Relaxed structures from a DFT study of S at the Σ17 (410)[001] symmetric tilt grain boundary in fcc Cu

They can include metastable forms and reference structures, such as a clean host or a free molecule. Learned potentials proposed many of the starting structures, and made any amorphous part.

A periodic cell (Cu161S), relaxed in r2SCAN with the first 27 atoms held:
162
Lattice="5.3635 -7.3714 0 5.3635 7.3714 0 0 0 23.923" pbc="T T T"
Cu 3.576 -4.219 0
Cu 7.151 -4.219 0
Cu 1.788 -2.368 0
Cu 5.363 -2.368 0
Cu 8.939 -2.368 0
Cu 3.576 -0.563 0
Cu 7.151 -0.563 0
Cu 5.363 3.152 0
Cu 5.363 6.808 0
Cu 5.363 -5.794 1.153
Cu 3.576 1.577 1.153
Cu 7.151 1.577 1.153
Cu 1.788 -0.205 1.53
Cu 5.363 -0.205 1.53
Cu 8.939 -0.205 1.53
Cu 3.576 -2.046 1.851
Cu 7.151 -2.046 1.851
Cu 5.363 5.325 1.851
Cu 3.576 -2.046 22.072
Cu 7.151 -2.046 22.072
Cu 5.363 5.325 22.072
Cu 1.788 -0.205 22.393
Cu 5.363 -0.205 22.393
Cu 8.939 -0.205 22.393
Cu 5.363 -5.794 22.77
Cu 3.576 1.577 22.77
Cu 7.151 1.577 22.77
Cu 5.363 -3.659 2.196
Cu 3.578 3.712 2.193
Cu 7.149 3.711 2.195
Cu 1.789 2.012 2.731
Cu 5.364 2.012 2.732
Cu 8.939 2.012 2.732
Cu 5.363 -7.174 3.203
Cu 3.577 0.197 3.204
Cu 7.154 0.199 3.203
Cu 1.79 -1.547 3.614
Cu 5.365 -1.545 3.612
Cu 8.943 -1.544 3.611
Cu 3.573 -3.243 4.024
Cu 7.155 -3.242 4.025
Cu 5.369 4.129 4.024
Cu 5.366 -4.957 4.433
Cu 3.578 2.413 4.433
Cu 7.155 2.411 4.439
Cu 1.79 0.661 4.887
Cu 5.367 0.661 4.891
Cu 8.945 0.663 4.891
Cu 7.157 -1.082 5.346
Cu 3.581 -1.087 5.354
Cu 5.37 6.286 5.352
Cu 5.365 -2.813 5.771
Cu 3.587 4.559 5.771
Cu 7.158 4.562 5.79
Cu 3.584 -4.534 6.179
Cu 7.159 -4.535 6.178
Cu 5.367 2.837 6.177
Cu 5.377 -6.254 6.604
Cu 3.578 1.117 6.603
Cu 7.156 1.111 6.609
Cu 1.798 -0.629 7.061
Cu 5.368 -0.636 7.067
Cu 8.951 -0.632 7.066
Cu 3.598 -2.396 7.534
Cu 7.161 -2.389 7.486
Cu 5.359 4.98 7.531
Cu 5.379 -4.097 7.942
Cu 3.581 3.276 7.94
Cu 7.156 3.259 7.932
Cu 5.354 1.576 8.341
Cu 8.961 1.577 8.341
Cu 1.8 1.585 8.356
Cu 7.16 -0.137 8.742
Cu 3.573 -0.185 8.751
Cu 5.387 7.193 8.75
Cu 1.796 -2.002 9.198
Cu 5.365 -1.976 9.243
Cu 8.963 -1.972 9.24
Cu 3.589 -3.698 9.778
Cu 7.164 -3.687 9.779
Cu 5.365 3.676 9.783
Cu 5.384 -5.295 10.137
Cu 3.577 2.072 10.135
Cu 7.159 2.072 10.107
Cu 1.8 0.232 10.42
Cu 5.322 0.254 10.412
Cu 9.002 0.257 10.413
S 7.169 -1.551 10.724
Cu 3.523 -1.573 10.822
Cu 5.439 5.803 10.824
Cu 7.16 0.53 11.937
Cu 5.392 -6.81 11.978
Cu 3.57 0.557 11.977
Cu 5.41 2.308 11.969
Cu 8.91 2.31 11.968
Cu 1.799 2.355 11.999
Cu 7.158 4.194 12.002
Cu 5.233 -3.287 12.184
Cu 3.731 4.09 12.176
Cu 7.163 -1.658 12.989
Cu 3.559 -1.584 13.133
Cu 5.399 5.791 13.134
Cu 1.799 0.196 13.526
Cu 5.368 0.173 13.493
Cu 8.952 0.173 13.491
Cu 5.36 -5.347 13.842
Cu 3.597 2.023 13.84
Cu 7.158 1.982 13.822
Cu 3.554 -3.732 14.173
Cu 7.162 -3.737 14.182
Cu 5.4 3.64 14.171
Cu 1.795 -2.012 14.735
Cu 5.387 -2.043 14.667
Cu 8.936 -2.041 14.668
Cu 7.16 -0.257 15.127
Cu 3.591 -0.211 15.182
Cu 5.363 7.164 15.181
Cu 1.797 1.534 15.599
Cu 5.379 1.521 15.584
Cu 8.938 1.523 15.583
Cu 5.365 -4.141 16.006
Cu 3.59 3.23 16.004
Cu 7.157 3.228 15.989
Cu 3.593 -2.418 16.405
Cu 7.16 -2.431 16.41
Cu 5.36 4.953 16.405
Cu 1.793 -0.662 16.871
Cu 5.38 -0.68 16.852
Cu 8.935 -0.678 16.852
Cu 5.362 -6.292 17.324
Cu 3.588 1.078 17.324
Cu 7.155 1.066 17.305
Cu 3.574 -4.562 17.745
Cu 5.375 2.808 17.745
Cu 7.157 -4.563 17.75
Cu 7.156 4.535 18.145
Cu 5.367 -2.841 18.155
Cu 3.58 4.531 18.155
Cu 3.583 -1.11 18.575
Cu 7.154 -1.116 18.578
Cu 5.364 6.261 18.574
Cu 1.792 0.641 19.033
Cu 5.37 0.636 19.029
Cu 8.938 0.636 19.028
Cu 5.361 -4.979 19.49
Cu 3.581 2.393 19.491
Cu 7.154 2.389 19.485
Cu 3.575 -3.259 19.901
Cu 7.151 -3.261 19.907
Cu 5.367 4.113 19.901
Cu 1.79 -1.556 20.308
Cu 5.364 -1.559 20.313
Cu 8.941 -1.559 20.313
Cu 5.364 -7.185 20.72
Cu 3.577 0.187 20.721
Cu 7.152 0.185 20.721
Cu 1.788 2.001 21.19
Cu 5.366 2.001 21.189
Cu 8.938 2.001 21.188
Cu 5.363 -3.664 21.729
Cu 3.576 3.708 21.729
Cu 7.153 3.709 21.723

A periodic cell (Cu162S), relaxed in r2SCAN with the first 27 atoms held:
163
Lattice="5.3635 -7.3714 0 5.3635 7.3714 0 0 0 23.923" pbc="T T T"
Cu 3.576 -4.219 0
Cu 7.151 -4.219 0
Cu 1.788 -2.368 0
Cu 5.363 -2.368 0
Cu 8.939 -2.368 0
Cu 3.576 -0.563 0
Cu 7.151 -0.563 0
Cu 5.363 3.152 0
Cu 5.363 6.808 0
Cu 5.363 -5.794 1.153
Cu 3.576 1.577 1.153
Cu 7.151 1.577 1.153
Cu 1.788 -0.205 1.53
Cu 5.363 -0.205 1.53
Cu 8.939 -0.205 1.53
Cu 3.576 -2.046 1.851
Cu 7.151 -2.046 1.851
Cu 5.363 5.325 1.851
Cu 3.576 -2.046 22.072
Cu 7.151 -2.046 22.072
Cu 5.363 5.325 22.072
Cu 1.788 -0.205 22.393
Cu 5.363 -0.205 22.393
Cu 8.939 -0.205 22.393
Cu 5.363 -5.794 22.77
Cu 3.576 1.577 22.77
Cu 7.151 1.577 22.77
Cu 5.361 -3.654 2.18
Cu 3.572 3.716 2.183
Cu 7.147 3.718 2.182
Cu 1.785 2.023 2.72
Cu 5.362 2.022 2.716
Cu 8.935 2.027 2.712
Cu 5.36 -7.161 3.192
Cu 3.574 0.206 3.193
Cu 7.144 0.205 3.188
Cu 1.782 -1.533 3.602
Cu 5.356 -1.538 3.601
Cu 8.936 -1.536 3.598
Cu 3.561 -3.23 4.012
Cu 7.144 -3.228 4.004
Cu 5.358 4.138 4.012
Cu 5.348 -4.936 4.409
Cu 3.579 2.427 4.413
Cu 7.145 2.43 4.412
Cu 1.781 0.684 4.87
Cu 5.365 0.677 4.869
Cu 8.924 0.688 4.855
Cu 3.567 -1.065 5.332
Cu 7.142 -1.068 5.323
Cu 5.357 6.312 5.323
Cu 5.34 -2.796 5.755
Cu 3.572 4.577 5.75
Cu 7.139 4.584 5.759
Cu 7.144 -4.509 6.124
Cu 3.552 -4.502 6.166
Cu 5.373 2.85 6.163
Cu 5.331 -6.215 6.566
Cu 3.585 1.133 6.574
Cu 7.154 1.148 6.586
Cu 1.769 -0.586 7.033
Cu 5.362 -0.603 7.036
Cu 8.926 -0.586 7.003
Cu 7.137 -2.394 7.454
Cu 3.547 -2.345 7.503
Cu 5.344 5.012 7.468
Cu 5.331 -4.07 7.923
Cu 3.596 3.268 7.896
Cu 7.13 3.325 7.95
Cu 1.766 1.647 8.232
Cu 5.386 1.581 8.334
Cu 8.905 1.658 8.359
Cu 7.18 -0.154 8.719
Cu 3.559 -0.131 8.728
Cu 5.289 7.261 8.708
Cu 8.89 -1.972 9.077
Cu 5.44 -1.945 9.127
Cu 1.679 -1.847 9.161
Cu 5.364 3.7 9.745
Cu 7.183 -3.716 9.752
Cu 3.438 -3.538 9.807
Cu 5.276 -5.204 10.142
Cu 3.619 2.059 10.09
Cu 1.72 0.478 10.24
Cu 7.142 2.093 10.169
Cu 5.435 0.23 10.387
Cu 8.916 0.301 10.416
Cu 7.316 -1.578 10.825
Cu 5.085 5.799 10.773
S 4.29 -1.828 11.085
Cu 1.965 -1.457 11.556
Cu 5.439 -6.873 11.942
Cu 3.554 0.435 11.888
Cu 7.163 0.56 12.009
Cu 5.267 2.244 11.983
Cu 1.854 2.288 11.98
Cu 9.008 2.262 12.049
Cu 3.547 4.148 12.105
Cu 5.539 -3.332 12.336
Cu 7.09 3.765 12.445
Cu 5.398 5.679 13.108
Cu 3.659 -1.681 13.248
Cu 7.213 -1.599 13.164
Cu 8.999 0.117 13.507
Cu 1.828 0.111 13.556
Cu 5.375 0.15 13.556
Cu 3.58 1.897 13.842
Cu 5.427 -5.436 13.865
Cu 7.173 1.879 13.966
Cu 7.218 -3.782 14.206
Cu 5.333 3.545 14.235
Cu 3.62 -3.841 14.273
Cu 1.802 -2.115 14.733
Cu 8.986 -2.073 14.746
Cu 5.441 -2.083 14.785
Cu 3.602 -0.279 15.241
Cu 7.189 -0.281 15.231
Cu 5.392 7.085 15.199
Cu 8.989 1.447 15.638
Cu 1.812 1.466 15.627
Cu 5.369 1.464 15.654
Cu 5.407 -4.201 16.04
Cu 3.588 3.165 16.028
Cu 7.167 3.171 16.056
Cu 3.603 -2.475 16.441
Cu 5.385 4.895 16.447
Cu 7.198 -2.477 16.459
Cu 1.802 -0.726 16.893
Cu 5.389 -0.717 16.915
Cu 8.97 -0.721 16.907
Cu 5.391 -6.342 17.355
Cu 3.585 1.032 17.367
Cu 7.176 1.036 17.357
Cu 3.601 -4.603 17.772
Cu 7.171 -4.606 17.784
Cu 5.375 2.769 17.785
Cu 5.383 -2.877 18.177
Cu 3.598 4.489 18.185
Cu 7.171 4.493 18.179
Cu 3.587 -1.148 18.6
Cu 7.173 -1.142 18.605
Cu 5.381 6.226 18.606
Cu 1.797 0.607 19.061
Cu 5.377 0.612 19.059
Cu 8.957 0.613 19.057
Cu 5.374 -5.002 19.515
Cu 3.584 2.367 19.52
Cu 7.165 2.368 19.511
Cu 3.587 -3.282 19.921
Cu 7.16 -3.279 19.921
Cu 5.378 4.09 19.923
Cu 1.796 -1.578 20.327
Cu 5.371 -1.576 20.325
Cu 8.949 -1.577 20.326
Cu 5.368 -7.201 20.736
Cu 3.582 0.169 20.733
Cu 7.159 0.171 20.733
Cu 1.791 1.994 21.204
Cu 5.369 1.992 21.202
Cu 8.943 1.994 21.203
Cu 5.366 -3.667 21.743
Cu 3.581 3.704 21.741
Cu 7.155 3.704 21.743

A periodic cell (Cu161S), relaxed in r2SCAN with the first 27 atoms held:
162
Lattice="5.3635 -7.3714 0 5.3635 7.3714 0 0 0 23.923" pbc="T T T"
Cu 3.576 -4.219 0
Cu 7.151 -4.219 0
Cu 1.788 -2.368 0
Cu 5.363 -2.368 0
Cu 8.939 -2.368 0
Cu 3.576 -0.563 0
Cu 7.151 -0.563 0
Cu 5.363 3.152 0
Cu 5.363 6.808 0
Cu 5.363 -5.794 1.153
Cu 3.576 1.577 1.153
Cu 7.151 1.577 1.153
Cu 1.788 -0.205 1.53
Cu 5.363 -0.205 1.53
Cu 8.939 -0.205 1.53
Cu 3.576 -2.046 1.851
Cu 7.151 -2.046 1.851
Cu 5.363 5.325 1.851
Cu 3.576 -2.046 22.072
Cu 7.151 -2.046 22.072
Cu 5.363 5.325 22.072
Cu 1.788 -0.205 22.393
Cu 5.363 -0.205 22.393
Cu 8.939 -0.205 22.393
Cu 5.363 -5.794 22.77
Cu 3.576 1.577 22.77
Cu 7.151 1.577 22.77
Cu 5.363 -3.662 2.193
Cu 3.576 3.709 2.192
Cu 7.151 3.709 2.192
Cu 1.788 2.006 2.73
Cu 5.364 2.006 2.733
Cu 8.94 2.005 2.732
Cu 5.365 -7.182 3.201
Cu 3.578 0.191 3.201
Cu 7.151 0.192 3.202
Cu 1.793 -1.553 3.61
Cu 5.364 -1.554 3.612
Cu 8.939 -1.552 3.611
Cu 3.577 -3.254 4.022
Cu 7.153 -3.254 4.021
Cu 5.365 4.119 4.02
Cu 5.368 -4.968 4.429
Cu 3.576 2.402 4.433
Cu 7.155 2.402 4.434
Cu 1.792 0.651 4.884
Cu 5.366 0.65 4.892
Cu 8.942 0.65 4.886
Cu 3.587 -1.099 5.348
Cu 7.148 -1.1 5.348
Cu 5.369 6.271 5.346
Cu 5.371 -2.833 5.78
Cu 3.579 4.545 5.771
Cu 7.158 4.544 5.771
Cu 3.586 -4.552 6.181
Cu 7.155 -4.552 6.18
Cu 5.369 2.823 6.174
Cu 5.369 -6.273 6.595
Cu 3.581 1.096 6.602
Cu 7.16 1.096 6.604
Cu 1.8 -0.652 7.046
Cu 8.941 -0.654 7.049
Cu 5.371 -0.646 7.075
Cu 3.59 -2.409 7.511
Cu 7.155 -2.41 7.515
Cu 5.373 4.961 7.512
Cu 3.583 3.249 7.923
Cu 7.165 3.25 7.922
Cu 5.369 -4.139 7.954
Cu 1.79 1.546 8.35
Cu 5.375 1.556 8.335
Cu 8.953 1.541 8.351
Cu 5.373 7.163 8.714
Cu 3.569 -0.194 8.752
Cu 7.177 -0.2 8.755
Cu 1.806 -2 9.203
Cu 5.37 -2.009 9.217
Cu 8.947 -2.007 9.212
Cu 3.584 -3.713 9.75
Cu 7.158 -3.714 9.75
Cu 5.38 3.665 9.754
Cu 3.593 2.043 10.094
Cu 7.158 2.034 10.092
Cu 5.372 -5.328 10.161
Cu 1.809 0.218 10.444
Cu 5.373 0.196 10.395
Cu 8.945 0.209 10.445
Cu 3.581 -1.578 10.805
Cu 7.162 -1.581 10.805
Cu 5.382 5.783 10.792
S 5.376 -6.87 11.957
Cu 5.372 -3.122 11.967
Cu 3.634 0.57 11.96
Cu 7.117 0.565 11.958
Cu 5.376 2.382 11.959
Cu 1.894 2.462 11.96
Cu 8.853 2.455 11.96
Cu 3.624 4.249 11.954
Cu 7.129 4.246 11.975
Cu 3.58 -1.577 13.115
Cu 7.17 -1.583 13.115
Cu 5.374 5.777 13.125
Cu 1.803 0.216 13.475
Cu 5.374 0.196 13.523
Cu 8.943 0.21 13.475
Cu 5.37 -5.33 13.757
Cu 3.593 2.039 13.827
Cu 7.155 2.034 13.827
Cu 3.583 -3.713 14.168
Cu 7.157 -3.716 14.176
Cu 5.376 3.664 14.167
Cu 1.802 -2.004 14.713
Cu 5.372 -2.008 14.703
Cu 8.947 -2.007 14.713
Cu 3.567 -0.195 15.166
Cu 7.177 -0.2 15.166
Cu 5.373 7.163 15.205
Cu 1.788 1.541 15.571
Cu 8.953 1.539 15.571
Cu 5.373 1.555 15.585
Cu 5.369 -4.14 15.967
Cu 3.583 3.248 15.997
Cu 7.161 3.247 15.997
Cu 3.588 -2.41 16.406
Cu 7.154 -2.409 16.407
Cu 5.374 4.961 16.412
Cu 5.369 -0.644 16.847
Cu 1.799 -0.653 16.873
Cu 8.943 -0.654 16.875
Cu 5.369 -6.276 17.327
Cu 3.58 1.095 17.317
Cu 7.159 1.093 17.317
Cu 3.583 -4.554 17.74
Cu 7.155 -4.552 17.741
Cu 5.37 2.823 17.746
Cu 5.368 -2.833 18.14
Cu 3.579 4.545 18.152
Cu 7.159 4.543 18.151
Cu 3.587 -1.099 18.573
Cu 7.148 -1.099 18.573
Cu 5.368 6.27 18.579
Cu 1.792 0.648 19.035
Cu 8.941 0.647 19.036
Cu 5.368 0.651 19.029
Cu 5.364 -4.969 19.492
Cu 3.579 2.402 19.487
Cu 7.155 2.401 19.488
Cu 3.577 -3.252 19.9
Cu 7.153 -3.252 19.9
Cu 5.366 4.12 19.904
Cu 1.793 -1.552 20.312
Cu 5.366 -1.554 20.308
Cu 8.937 -1.552 20.312
Cu 5.363 -7.183 20.722
Cu 3.579 0.192 20.719
Cu 7.151 0.191 20.721
Cu 1.789 2.006 21.19
Cu 5.364 2.006 21.19
Cu 8.939 2.006 21.191
Cu 5.365 -3.66 21.726
Cu 3.575 3.71 21.73
Cu 7.151 3.71 21.731

A periodic cell (Cu162S), relaxed in r2SCAN with the first 27 atoms held:
163
Lattice="5.3635 -7.3714 0 5.3635 7.3714 0 0 0 23.923" pbc="T T T"
Cu 3.576 -4.219 0
Cu 7.151 -4.219 0
Cu 1.788 -2.368 0
Cu 5.363 -2.368 0
Cu 8.939 -2.368 0
Cu 3.576 -0.563 0
Cu 7.151 -0.563 0
Cu 5.363 3.152 0
Cu 5.363 6.808 0
Cu 5.363 -5.794 1.153
Cu 3.576 1.577 1.153
Cu 7.151 1.577 1.153
Cu 1.788 -0.205 1.53
Cu 5.363 -0.205 1.53
Cu 8.939 -0.205 1.53
Cu 3.576 -2.046 1.851
Cu 7.151 -2.046 1.851
Cu 5.363 5.325 1.851
Cu 3.576 -2.046 22.072
Cu 7.151 -2.046 22.072
Cu 5.363 5.325 22.072
Cu 1.788 -0.205 22.393
Cu 5.363 -0.205 22.393
Cu 8.939 -0.205 22.393
Cu 5.363 -5.794 22.77
Cu 3.576 1.577 22.77
Cu 7.151 1.577 22.77
Cu 5.365 -3.66 2.179
Cu 3.576 3.71 2.182
Cu 7.152 3.711 2.182
Cu 1.79 2.008 2.717
Cu 5.364 2.006 2.72
Cu 8.94 2.009 2.717
Cu 5.365 -7.179 3.188
Cu 3.579 0.186 3.193
Cu 7.151 0.185 3.193
Cu 1.794 -1.554 3.596
Cu 5.368 -1.558 3.596
Cu 8.938 -1.554 3.596
Cu 3.58 -3.258 4.004
Cu 7.153 -3.258 4.004
Cu 5.366 4.118 4.006
Cu 5.367 -4.967 4.411
Cu 3.581 2.396 4.407
Cu 7.153 2.395 4.408
Cu 5.368 0.638 4.871
Cu 1.795 0.652 4.861
Cu 8.939 0.651 4.863
Cu 3.588 -1.111 5.33
Cu 7.151 -1.111 5.332
Cu 5.368 6.276 5.309
Cu 3.574 4.537 5.741
Cu 7.166 4.537 5.741
Cu 5.371 -2.833 5.75
Cu 5.371 2.803 6.138
Cu 3.576 -4.554 6.151
Cu 7.165 -4.554 6.151
Cu 5.371 -6.266 6.564
Cu 3.588 1.078 6.573
Cu 7.153 1.077 6.574
Cu 8.953 -0.651 7.009
Cu 1.793 -0.647 7.003
Cu 5.372 -0.674 7.052
Cu 5.373 4.952 7.425
Cu 3.583 -2.416 7.498
Cu 7.165 -2.415 7.503
Cu 5.373 -4.113 7.897
Cu 3.616 3.223 7.886
Cu 7.129 3.221 7.887
Cu 1.809 1.543 8.296
Cu 5.371 1.522 8.309
Cu 8.937 1.541 8.298
Cu 3.564 -0.226 8.72
Cu 7.181 -0.224 8.717
Cu 5.376 7.198 8.702
Cu 1.717 -2.003 9.098
Cu 9.042 -2.008 9.114
Cu 5.369 -2.02 9.253
Cu 3.492 -3.73 9.659
Cu 7.253 -3.728 9.657
Cu 5.382 3.648 9.766
Cu 5.373 -5.318 10.035
Cu 3.627 1.991 10.082
Cu 7.12 1.981 10.079
Cu 5.373 0.164 10.352
Cu 8.977 0.239 10.387
Cu 1.774 0.252 10.384
Cu 3.305 -1.621 10.765
Cu 7.42 -1.616 10.75
Cu 5.395 5.827 10.789
Cu 3.776 4.178 11.937
Cu 5.374 -6.808 11.959
S 5.363 -3.969 12.006
Cu 5.371 -1.697 11.955
Cu 7.132 0.449 11.959
Cu 3.612 0.453 11.956
Cu 1.984 2.315 11.955
Cu 5.373 2.254 11.959
Cu 8.757 2.305 11.953
Cu 6.974 4.172 11.996
Cu 5.359 5.824 13.132
Cu 3.326 -1.615 13.168
Cu 7.43 -1.626 13.155
Cu 1.772 0.239 13.533
Cu 8.97 0.243 13.533
Cu 5.368 0.167 13.565
Cu 3.618 1.984 13.837
Cu 7.118 1.984 13.837
Cu 5.374 -5.348 13.906
Cu 5.364 3.643 14.155
Cu 3.499 -3.736 14.258
Cu 7.241 -3.735 14.262
Cu 5.374 -2.017 14.674
Cu 1.708 -2.016 14.804
Cu 9.026 -2.012 14.815
Cu 3.562 -0.226 15.205
Cu 7.177 -0.226 15.199
Cu 5.37 7.187 15.221
Cu 1.807 1.533 15.629
Cu 5.368 1.52 15.613
Cu 8.935 1.535 15.628
Cu 5.371 -4.119 16.03
Cu 3.61 3.217 16.032
Cu 7.129 3.217 16.031
Cu 3.579 -2.42 16.419
Cu 7.16 -2.419 16.424
Cu 5.369 4.947 16.49
Cu 1.789 -0.657 16.913
Cu 5.369 -0.675 16.873
Cu 8.948 -0.653 16.916
Cu 3.585 1.075 17.35
Cu 7.151 1.075 17.349
Cu 5.37 -6.273 17.36
Cu 3.574 -4.559 17.773
Cu 7.162 -4.558 17.773
Cu 5.369 2.804 17.782
Cu 5.366 -2.837 18.173
Cu 3.573 4.534 18.179
Cu 7.164 4.533 18.178
Cu 3.584 -1.113 18.591
Cu 7.15 -1.111 18.593
Cu 5.368 6.273 18.61
Cu 1.795 0.647 19.059
Cu 5.366 0.637 19.05
Cu 8.939 0.647 19.06
Cu 5.364 -4.972 19.513
Cu 3.581 2.395 19.514
Cu 7.152 2.394 19.514
Cu 3.578 -3.26 19.919
Cu 7.151 -3.259 19.918
Cu 5.367 4.118 19.916
Cu 1.792 -1.555 20.324
Cu 5.364 -1.558 20.324
Cu 8.939 -1.556 20.325
Cu 5.364 -7.181 20.735
Cu 3.579 0.186 20.73
Cu 7.15 0.186 20.731
Cu 1.789 2.007 21.205
Cu 5.366 2.006 21.202
Cu 8.939 2.007 21.205
Cu 5.364 -3.661 21.744
Cu 3.578 3.71 21.738
Cu 7.151 3.711 21.739

A periodic cell (Cu162S), relaxed in r2SCAN with the first 27 atoms held:
163
Lattice="5.3635 -7.3714 0 5.3635 7.3714 0 0 0 23.923" pbc="T T T"
Cu 3.576 -4.219 0
Cu 7.151 -4.219 0
Cu 1.788 -2.368 0
Cu 5.363 -2.368 0
Cu 8.939 -2.368 0
Cu 3.576 -0.563 0
Cu 7.151 -0.563 0
Cu 5.363 3.152 0
Cu 5.363 6.808 0
Cu 5.363 -5.794 1.153
Cu 3.576 1.577 1.153
Cu 7.151 1.577 1.153
Cu 1.788 -0.205 1.53
Cu 5.363 -0.205 1.53
Cu 8.939 -0.205 1.53
Cu 3.576 -2.046 1.851
Cu 7.151 -2.046 1.851
Cu 5.363 5.325 1.851
Cu 3.576 -2.046 22.072
Cu 7.151 -2.046 22.072
Cu 5.363 5.325 22.072
Cu 1.788 -0.205 22.393
Cu 5.363 -0.205 22.393
Cu 8.939 -0.205 22.393
Cu 5.363 -5.794 22.77
Cu 3.576 1.577 22.77
Cu 7.151 1.577 22.77
Cu 5.365 -3.661 2.18
Cu 3.574 3.71 2.174
Cu 7.154 3.71 2.176
Cu 1.786 2.007 2.716
Cu 5.363 2.009 2.711
Cu 8.943 2.008 2.717
Cu 5.365 -7.179 3.188
Cu 3.572 0.186 3.181
Cu 7.158 0.187 3.182
Cu 1.786 -1.559 3.591
Cu 5.369 -1.56 3.594
Cu 8.945 -1.56 3.59
Cu 3.577 -3.26 4.005
Cu 7.156 -3.26 4.005
Cu 5.365 4.106 3.998
Cu 5.367 -4.97 4.419
Cu 3.578 2.393 4.401
Cu 7.154 2.392 4.401
Cu 5.368 0.642 4.84
Cu 1.788 0.646 4.861
Cu 8.946 0.646 4.863
Cu 3.572 -1.108 5.301
Cu 7.169 -1.108 5.304
Cu 5.367 6.265 5.313
Cu 5.371 -2.828 5.742
Cu 3.597 4.526 5.732
Cu 7.142 4.526 5.732
Cu 3.564 -4.563 6.15
Cu 7.177 -4.563 6.149
Cu 5.37 2.791 6.143
Cu 5.372 -6.293 6.574
Cu 3.589 1.073 6.558
Cu 7.151 1.073 6.559
Cu 1.793 -0.667 7.009
Cu 8.953 -0.67 7.014
Cu 5.37 -0.643 6.979
Cu 3.548 -2.416 7.442
Cu 7.198 -2.414 7.447
Cu 5.374 4.949 7.469
Cu 5.374 -4.146 7.826
Cu 3.63 3.216 7.893
Cu 7.113 3.212 7.894
Cu 1.824 1.504 8.283
Cu 5.37 1.504 8.324
Cu 8.922 1.499 8.283
Cu 3.569 -0.213 8.722
Cu 7.175 -0.215 8.723
Cu 5.377 7.134 8.711
Cu 5.37 -1.886 9.028
Cu 1.767 -2.012 9.171
Cu 8.987 -2.011 9.18
Cu 3.46 -3.765 9.598
Cu 7.292 -3.762 9.61
Cu 5.376 3.64 9.774
Cu 5.374 -5.488 9.967
Cu 3.612 1.991 10.107
Cu 7.138 1.988 10.105
Cu 1.803 0.18 10.42
Cu 5.374 0.195 10.427
Cu 8.949 0.174 10.422
S 5.37 -3.344 10.721
Cu 3.53 -1.623 10.807
Cu 7.208 -1.619 10.806
Cu 5.387 5.788 10.819
Cu 5.374 -6.797 11.976
Cu 3.572 0.508 11.972
Cu 7.177 0.509 11.972
Cu 5.373 2.295 11.977
Cu 1.844 2.354 12.017
Cu 8.904 2.351 12.018
Cu 3.681 4.194 12.016
Cu 7.067 4.19 12.061
Cu 5.374 -3.184 12.843
Cu 5.366 5.804 13.144
Cu 3.505 -1.59 13.184
Cu 7.247 -1.594 13.181
Cu 5.373 0.141 13.502
Cu 1.785 0.206 13.532
Cu 8.96 0.209 13.533
Cu 3.606 1.999 13.839
Cu 7.137 2.002 13.839
Cu 5.374 -5.402 13.926
Cu 5.368 3.645 14.18
Cu 3.508 -3.738 14.295
Cu 7.238 -3.74 14.296
Cu 1.754 -2.008 14.77
Cu 8.988 -2.006 14.777
Cu 5.374 -1.946 14.854
Cu 3.574 -0.201 15.22
Cu 7.169 -0.199 15.219
Cu 5.372 7.159 15.228
Cu 1.811 1.523 15.638
Cu 5.371 1.514 15.598
Cu 8.933 1.525 15.64
Cu 5.372 -4.125 16.035
Cu 3.614 3.222 16.036
Cu 7.127 3.225 16.037
Cu 3.556 -2.407 16.467
Cu 7.186 -2.407 16.47
Cu 5.371 4.948 16.469
Cu 1.789 -0.66 16.912
Cu 8.951 -0.657 16.915
Cu 5.369 -0.645 16.934
Cu 5.37 -6.275 17.354
Cu 3.586 1.084 17.364
Cu 7.151 1.086 17.364
Cu 3.576 -4.555 17.77
Cu 7.162 -4.555 17.771
Cu 5.369 2.798 17.785
Cu 5.366 -2.832 18.175
Cu 3.589 4.532 18.189
Cu 7.148 4.532 18.19
Cu 3.572 -1.102 18.615
Cu 7.162 -1.103 18.614
Cu 5.369 6.274 18.609
Cu 5.366 0.646 19.077
Cu 1.79 0.652 19.063
Cu 8.943 0.651 19.061
Cu 5.365 -4.969 19.514
Cu 3.575 2.397 19.519
Cu 7.157 2.397 19.52
Cu 3.576 -3.257 19.918
Cu 7.153 -3.257 19.918
Cu 5.367 4.114 19.922
Cu 1.787 -1.555 20.331
Cu 5.365 -1.557 20.326
Cu 8.944 -1.556 20.331
Cu 5.364 -7.179 20.737
Cu 3.575 0.19 20.741
Cu 7.155 0.19 20.74
Cu 1.787 2.012 21.208
Cu 5.365 2.01 21.208
Cu 8.941 2.01 21.208
Cu 5.364 -3.659 21.744
Cu 3.576 3.711 21.745
Cu 7.152 3.711 21.745
